Relaxed structures from a DFT study of the reaction CH3* + H* → CH4(g) (recombinative desorption) at neighbouring atoms of two dimers in one row (Si-CH3 and Si-H) on otherwise clean Si(001)-2×1

They can include metastable forms and reference structures, such as a clean host or a free molecule. Learned potentials proposed many of the starting structures, and made any amorphous part.

A slab (CH36Si112), relaxed in r2SCAN+rVV10 with the first 64 atoms held:
149
Lattice="15.3748 0 0 0 15.3748 0 0 0 25" pbc="T T F"
H 1.922 0.789 6
H 5.766 0.789 6
H 9.609 0.789 6
H 13.453 0.789 6
H 1.922 3.055 6
H 5.766 3.055 6
H 9.609 3.055 6
H 13.453 3.055 6
H 1.922 4.633 6
H 5.766 4.633 6
H 9.609 4.633 6
H 13.453 4.633 6
H 1.922 6.899 6
H 5.766 6.899 6
H 9.609 6.899 6
H 13.453 6.899 6
H 1.922 8.476 6
H 5.766 8.476 6
H 9.609 8.476 6
H 13.453 8.476 6
H 1.922 10.742 6
H 5.766 10.742 6
H 9.609 10.742 6
H 13.453 10.742 6
H 1.922 12.32 6
H 5.766 12.32 6
H 9.609 12.32 6
H 13.453 12.32 6
H 1.922 14.586 6
H 5.766 14.586 6
H 9.609 14.586 6
H 13.453 14.586 6
Si 1.922 1.922 6.968
Si 5.766 1.922 6.968
Si 9.609 1.922 6.968
Si 13.453 1.922 6.968
Si 1.922 5.766 6.968
Si 5.766 5.766 6.968
Si 9.609 5.766 6.968
Si 13.453 5.766 6.968
Si 1.922 9.609 6.968
Si 5.766 9.609 6.968
Si 9.609 9.609 6.968
Si 13.453 9.609 6.968
Si 1.922 13.453 6.968
Si 5.766 13.453 6.968
Si 9.609 13.453 6.968
Si 13.453 13.453 6.968
Si 0 1.922 8.327
Si 3.844 1.922 8.327
Si 7.687 1.922 8.327
Si 11.531 1.922 8.327
Si 0 5.766 8.327
Si 3.844 5.766 8.327
Si 7.687 5.766 8.327
Si 11.531 5.766 8.327
Si 0 9.609 8.327
Si 3.844 9.609 8.327
Si 7.687 9.609 8.327
Si 11.531 9.609 8.327
Si 0 13.453 8.327
Si 3.844 13.453 8.327
Si 7.687 13.453 8.327
Si 11.531 13.453 8.327
Si 3.864 0 9.688
Si 7.628 -0.001 9.686
Si 11.543 0.002 9.689
Si 15.31 0.001 9.682
Si 3.9 3.841 9.674
Si 7.665 3.845 9.681
Si 11.587 3.845 9.684
Si 15.357 3.842 9.68
Si 3.862 7.688 9.682
Si 7.63 7.69 9.681
Si 11.552 7.689 9.682
Si 15.314 7.689 9.678
Si 3.91 11.533 9.677
Si 7.683 11.524 9.7
Si 11.588 11.527 9.691
Si 15.363 11.533 9.683
Si 1.89 -0.001 10.939
Si 1.95 3.842 10.937
Si 9.628 3.838 10.945
Si 1.893 7.689 10.937
Si 9.587 7.705 10.939
Si 1.958 11.536 10.938
Si 9.65 11.513 10.984
Si 9.579 15.359 10.954
Si 13.423 0.002 11.14
Si 5.782 3.831 11.125
Si 13.481 3.839 11.133
Si 5.739 7.696 11.135
Si 13.43 7.695 11.135
Si 5.789 11.542 11.136
Si 13.487 11.543 11.135
Si 5.741 15.366 11.147
Si 9.614 5.78 12.244
Si 1.919 1.922 12.264
Si 9.604 1.92 12.276
Si 1.919 5.765 12.26
Si 1.926 9.611 12.261
Si 9.604 9.572 12.328
Si 9.591 13.448 12.289
Si 1.924 13.454 12.272
Si 5.761 1.92 12.547
Si 5.734 5.756 12.513
Si 13.47 5.764 12.526
Si 5.758 9.622 12.539
Si 13.473 9.623 12.536
Si 13.449 1.924 12.551
Si 5.787 13.45 12.567
Si 13.446 13.46 12.55
Si 7.761 5.801 13.739
Si 0.104 1.815 13.802
Si 7.78 1.792 13.814
Si 3.733 2.028 13.799
Si 11.419 2.03 13.804
Si 3.73 5.655 13.797
Si 11.44 5.675 13.759
Si 0.109 5.873 13.797
Si 0.116 9.509 13.795
Si 7.77 9.642 13.796
Si 3.738 9.726 13.798
Si 11.484 9.771 13.834
Si 3.747 13.347 13.801
Si 11.421 13.362 13.804
Si 7.82 13.484 13.815
Si 0.102 13.564 13.801
Si 10.524 0 14.533
Si 0.991 3.843 14.534
Si 8.691 3.81 14.521
Si 2.855 7.693 14.523
Si 10.719 7.733 14.543
Si 0.992 11.539 14.536
Si 2.853 15.372 14.535
Si 8.374 7.703 14.989
Si 8.446 11.546 15.015
Si 10.909 3.869 15.235
Si 8.305 15.342 15.233
Si 0.629 0.002 15.26
Si 3.216 3.842 15.261
Si 0.633 7.691 15.251
Si 3.215 11.536 15.26
Si 10.879 11.563 15.26
H 7.818 11.53 16.372
C 7.9 7.635 16.806
H 6.813 7.597 16.904
H 8.321 6.749 17.286
H 8.26 8.522 17.33

A slab (CH36Si112), relaxed in r2SCAN+rVV10 with the first 64 atoms held:
149
Lattice="15.3748 0 0 0 15.3748 0 0 0 25" pbc="T T F"
H 1.922 0.789 6
H 5.766 0.789 6
H 9.609 0.789 6
H 13.453 0.789 6
H 1.922 3.055 6
H 5.766 3.055 6
H 9.609 3.055 6
H 13.453 3.055 6
H 1.922 4.633 6
H 5.766 4.633 6
H 9.609 4.633 6
H 13.453 4.633 6
H 1.922 6.899 6
H 5.766 6.899 6
H 9.609 6.899 6
H 13.453 6.899 6
H 1.922 8.476 6
H 5.766 8.476 6
H 9.609 8.476 6
H 13.453 8.476 6
H 1.922 10.742 6
H 5.766 10.742 6
H 9.609 10.742 6
H 13.453 10.742 6
H 1.922 12.32 6
H 5.766 12.32 6
H 9.609 12.32 6
H 13.453 12.32 6
H 1.922 14.586 6
H 5.766 14.586 6
H 9.609 14.586 6
H 13.453 14.586 6
Si 1.922 1.922 6.968
Si 5.766 1.922 6.968
Si 9.609 1.922 6.968
Si 13.453 1.922 6.968
Si 1.922 5.766 6.968
Si 5.766 5.766 6.968
Si 9.609 5.766 6.968
Si 13.453 5.766 6.968
Si 1.922 9.609 6.968
Si 5.766 9.609 6.968
Si 9.609 9.609 6.968
Si 13.453 9.609 6.968
Si 1.922 13.453 6.968
Si 5.766 13.453 6.968
Si 9.609 13.453 6.968
Si 13.453 13.453 6.968
Si 0 1.922 8.327
Si 3.844 1.922 8.327
Si 7.687 1.922 8.327
Si 11.531 1.922 8.327
Si 0 5.766 8.327
Si 3.844 5.766 8.327
Si 7.687 5.766 8.327
Si 11.531 5.766 8.327
Si 0 9.609 8.327
Si 3.844 9.609 8.327
Si 7.687 9.609 8.327
Si 11.531 9.609 8.327
Si 0 13.453 8.327
Si 3.844 13.453 8.327
Si 7.687 13.453 8.327
Si 11.531 13.453 8.327
Si 3.899 0.003 9.674
Si 7.664 -0.001 9.681
Si 11.587 -0.001 9.684
Si 15.357 0.002 9.68
Si 3.864 3.844 9.688
Si 7.628 3.845 9.686
Si 11.544 3.842 9.688
Si 15.311 3.843 9.682
Si 3.909 7.685 9.677
Si 7.681 7.694 9.699
Si 11.59 7.692 9.69
Si 15.363 7.685 9.683
Si 3.861 11.53 9.682
Si 7.629 11.528 9.682
Si 11.552 11.529 9.682
Si 15.314 11.53 9.678
Si 1.948 0.003 10.938
Si 9.628 0.004 10.944
Si 1.89 3.845 10.94
Si 1.958 7.683 10.938
Si 1.893 11.529 10.938
Si 9.587 11.511 10.941
Si 9.579 3.854 10.953
Si 9.65 7.7 10.98
Si 5.781 0.013 11.125
Si 13.481 0.007 11.133
Si 13.424 3.842 11.139
Si 5.741 3.853 11.147
Si 5.787 7.677 11.136
Si 13.487 7.676 11.134
Si 5.739 11.523 11.135
Si 13.43 11.525 11.135
Si 9.611 13.438 12.244
Si 1.918 1.922 12.266
Si 9.603 1.921 12.277
Si 1.925 5.765 12.271
Si 9.589 5.767 12.286
Si 1.926 9.606 12.262
Si 9.601 9.637 12.324
Si 1.917 13.453 12.26
Si 5.76 1.924 12.547
Si 13.451 5.759 12.55
Si 5.754 9.598 12.538
Si 13.474 9.597 12.535
Si 5.729 13.464 12.514
Si 13.47 13.456 12.527
Si 13.449 1.922 12.55
Si 5.786 5.768 12.566
Si 7.758 13.433 13.737
Si 3.733 1.818 13.799
Si 11.42 1.819 13.802
Si 0.103 2.029 13.803
Si 7.778 2.05 13.814
Si 0.105 5.654 13.803
Si 7.821 5.742 13.811
Si 3.747 5.874 13.801
Si 11.424 5.856 13.799
Si 3.736 9.495 13.8
Si 11.482 9.455 13.828
Si 7.769 9.555 13.793
Si 0.116 9.709 13.797
Si 0.108 13.346 13.798
Si 3.725 13.566 13.799
Si 11.439 13.555 13.758
Si 0.99 0.002 14.535
Si 8.694 0.04 14.532
Si 2.854 3.849 14.536
Si 10.52 3.847 14.53
Si 0.992 7.679 14.541
Si 2.853 11.528 14.527
Si 10.732 11.496 14.552
Si 8.384 11.514 14.944
Si 8.411 7.665 15.056
Si 8.301 3.879 15.228
Si 10.852 7.656 15.226
Si 10.915 15.358 15.239
Si 3.214 0.004 15.263
Si 0.63 3.842 15.262
Si 3.217 7.684 15.263
Si 0.63 11.528 15.253
H 8.039 11.576 16.393
H 6.531 7.681 16.684
C 7.621 7.676 16.767
H 7.918 6.785 17.324
H 7.93 8.555 17.335

A slab (CH36Si112), relaxed in r2SCAN+rVV10 with the first 64 atoms held:
149
Lattice="15.3748 0 0 0 15.3748 0 0 0 25" pbc="T T F"
H 1.922 0.789 6
H 5.766 0.789 6
H 9.609 0.789 6
H 13.453 0.789 6
H 1.922 3.055 6
H 5.766 3.055 6
H 9.609 3.055 6
H 13.453 3.055 6
H 1.922 4.633 6
H 5.766 4.633 6
H 9.609 4.633 6
H 13.453 4.633 6
H 1.922 6.899 6
H 5.766 6.899 6
H 9.609 6.899 6
H 13.453 6.899 6
H 1.922 8.476 6
H 5.766 8.476 6
H 9.609 8.476 6
H 13.453 8.476 6
H 1.922 10.742 6
H 5.766 10.742 6
H 9.609 10.742 6
H 13.453 10.742 6
H 1.922 12.32 6
H 5.766 12.32 6
H 9.609 12.32 6
H 13.453 12.32 6
H 1.922 14.586 6
H 5.766 14.586 6
H 9.609 14.586 6
H 13.453 14.586 6
Si 1.922 1.922 6.968
Si 5.766 1.922 6.968
Si 9.609 1.922 6.968
Si 13.453 1.922 6.968
Si 1.922 5.766 6.968
Si 5.766 5.766 6.968
Si 9.609 5.766 6.968
Si 13.453 5.766 6.968
Si 1.922 9.609 6.968
Si 5.766 9.609 6.968
Si 9.609 9.609 6.968
Si 13.453 9.609 6.968
Si 1.922 13.453 6.968
Si 5.766 13.453 6.968
Si 9.609 13.453 6.968
Si 13.453 13.453 6.968
Si 0 1.922 8.327
Si 3.844 1.922 8.327
Si 7.687 1.922 8.327
Si 11.531 1.922 8.327
Si 0 5.766 8.327
Si 3.844 5.766 8.327
Si 7.687 5.766 8.327
Si 11.531 5.766 8.327
Si 0 9.609 8.327
Si 3.844 9.609 8.327
Si 7.687 9.609 8.327
Si 11.531 9.609 8.327
Si 0 13.453 8.327
Si 3.844 13.453 8.327
Si 7.687 13.453 8.327
Si 11.531 13.453 8.327
Si 3.902 0.003 9.677
Si 7.67 0.001 9.684
Si 11.585 -0.001 9.688
Si 15.353 0.001 9.686
Si 3.864 3.843 9.686
Si 7.628 3.845 9.685
Si 11.543 3.843 9.687
Si 15.315 3.842 9.678
Si 3.906 7.686 9.678
Si 7.668 7.688 9.685
Si 11.582 7.689 9.686
Si 15.357 7.687 9.684
Si 3.865 11.531 9.684
Si 7.641 11.528 9.688
Si 11.554 11.53 9.684
Si 15.316 11.532 9.679
Si 1.95 0.001 10.939
Si 1.893 3.843 10.939
Si 1.953 7.686 10.937
Si 1.895 11.532 10.938
Si 9.58 3.848 10.954
Si 9.629 7.693 10.955
Si 9.599 11.513 10.957
Si 9.63 15.368 10.955
Si 5.787 0.01 11.129
Si 13.476 0 11.145
Si 5.741 3.848 11.144
Si 13.429 3.837 11.131
Si 5.786 7.682 11.135
Si 13.477 7.689 11.135
Si 5.745 11.529 11.135
Si 13.434 11.538 11.135
Si 1.921 1.922 12.266
Si 9.604 1.92 12.28
Si 1.925 5.765 12.265
Si 9.576 5.774 12.271
Si 1.926 9.609 12.263
Si 9.608 9.601 12.295
Si 9.638 13.438 12.267
Si 1.922 13.454 12.265
Si 13.473 5.759 12.529
Si 5.763 9.606 12.536
Si 13.471 9.613 12.536
Si 5.75 13.464 12.525
Si 5.766 1.923 12.55
Si 13.452 1.924 12.552
Si 5.777 5.766 12.555
Si 13.45 13.454 12.554
Si 3.737 1.817 13.801
Si 11.425 1.82 13.811
Si 0.106 2.029 13.803
Si 7.785 2.042 13.82
Si 0.112 5.655 13.802
Si 7.807 5.726 13.804
Si 11.442 5.801 13.76
Si 3.743 5.873 13.797
Si 3.742 9.501 13.794
Si 7.788 9.594 13.779
Si 11.45 9.606 13.782
Si 0.114 9.719 13.798
Si 0.107 13.346 13.799
Si 7.784 13.423 13.752
Si 11.418 13.523 13.798
Si 3.737 13.567 13.8
Si 0.992 0 14.535
Si 8.715 0.035 14.538
Si 2.854 3.847 14.535
Si 10.497 3.825 14.541
Si 0.991 7.687 14.534
Si 2.86 11.533 14.529
Si 10.751 7.693 14.943
Si 10.817 11.551 14.912
Si 8.345 7.672 15.027
Si 8.427 11.522 14.985
Si 8.281 3.876 15.241
Si 10.929 15.363 15.235
Si 3.216 0.004 15.262
Si 0.63 3.842 15.264
Si 3.216 7.688 15.254
Si 0.638 11.533 15.256
H 7.891 11.557 16.376
H 6.575 7.7 16.757
C 7.668 7.686 16.782
H 7.986 6.792 17.322
H 8.012 8.565 17.328
